Relaxed surfaces of Sc3GeS2 (Immm)

Miller indices refer to the conventional cell with roughly a = 3.8 Å, b = 5.3 Å, c = 11.3 Å. A slab's termination, or an adsorbate's site, needn't be the most stable one. Unless it was free, the lattice is the bulk crystal's, which may come from another functional.

A (103) slab (5 Ge, 10 S and 15 Sc atoms), relaxed in r2SCAN:
30
Lattice="5.3178 0 0 -2.6589 7.9867 0 0 0 25.5549" pbc="T T F"
Ge 0 5.344 7.218
S 0 0.008 7.441
S 2.659 2.62 7.427
Sc 0 2.669 7.575
Sc 2.659 5.321 7.581
Sc 0 7.96 7.64
Sc 0 0.001 10.128
Ge 0 2.67 10.143
Sc 2.659 2.663 10.145
Sc 0 5.32 10.09
S 2.659 5.332 10.12
S 0 7.973 10.146
S 0 5.341 12.749
Ge 0 0.02 12.777
Sc 2.659 0.02 12.777
Sc 0 2.7 12.797
S 2.659 2.685 12.806
Sc 2.659 5.326 12.758
Sc 0 0.038 15.427
S 2.659 0.053 15.409
S 0 2.694 15.435
Sc 0 5.364 15.41
Ge 2.659 5.356 15.412
Sc 2.659 2.707 15.465
Sc 2.659 0.067 17.915
Sc 0 2.705 17.974
Sc 2.659 5.357 17.98
S 0 0.031 18.114
S 0 5.406 18.128
Ge 2.659 2.682 18.337

A (010) slab (5 Ge, 10 S and 15 Sc atoms), relaxed in r2SCAN:
30
Lattice="3.7603 0 0 0 11.3088 0 0 0 25.5357" pbc="T T F"
Ge 1.88 5.654 7.286
S 1.88 1.848 7.389
S 1.88 9.461 7.389
Sc 0 0 7.613
Sc 0 3.779 7.59
Sc 0 7.529 7.59
Ge 0 0 10.14
Sc 1.88 1.887 10.141
S 0 3.768 10.12
Sc 1.88 5.654 10.094
S 0 7.541 10.12
Sc 1.88 9.422 10.141
Sc 0 0 12.768
S 1.88 1.884 12.768
Sc 0 3.77 12.768
Ge 1.88 5.654 12.768
Sc 0 7.539 12.768
S 1.88 9.425 12.768
Ge 0 0 15.396
Sc 1.88 1.887 15.395
S 0 3.768 15.415
Sc 1.88 5.654 15.442
S 0 7.541 15.415
Sc 1.88 9.422 15.395
Sc 0 0 17.923
Sc 0 3.779 17.946
Sc 0 7.529 17.946
S 1.88 1.848 18.147
S 1.88 9.461 18.147
Ge 1.88 5.654 18.249

A (105) slab (6 Ge, 12 S and 18 Sc atoms), relaxed in r2SCAN:
36
Lattice="5.3178 0 0 -2.6589 10.9703 0 0 0 25.8875" pbc="T T F"
S 2.659 2.092 7.403
Sc 0 2.231 7.561
Ge 0 4.748 7.902
Sc 2.658 4.573 8.256
S 2.659 7.156 8.741
Sc -0.001 7.122 8.979
S 0 9.67 9.334
Sc 2.659 9.611 9.524
Sc 2.658 1.272 9.928
Ge 0 1.29 9.972
Sc 0 3.897 10.669
S 2.658 3.887 10.709
Sc 2.659 6.468 11.325
S 0 6.446 11.377
Sc 0 9.061 11.987
Ge 2.659 9.053 12.012
Sc 0 0.687 12.608
S 2.659 0.676 12.617
S 0 3.233 13.27
Sc 2.659 3.223 13.28
Sc 0 5.819 13.901
Ge 2.659 5.827 13.876
S 0 8.434 14.51
Sc 2.659 8.412 14.562
S 0.001 0.023 15.178
Sc 2.659 0.013 15.219
Ge 2.659 2.62 15.916
Sc 0 2.637 15.959
Sc 2.659 5.269 16.364
S 0 5.21 16.553
Sc 0.001 7.758 16.908
S 2.659 7.724 17.147
Sc 2.659 10.307 17.632
Ge 0 10.133 17.986
Sc 2.659 1.679 18.326
S 0 1.818 18.484
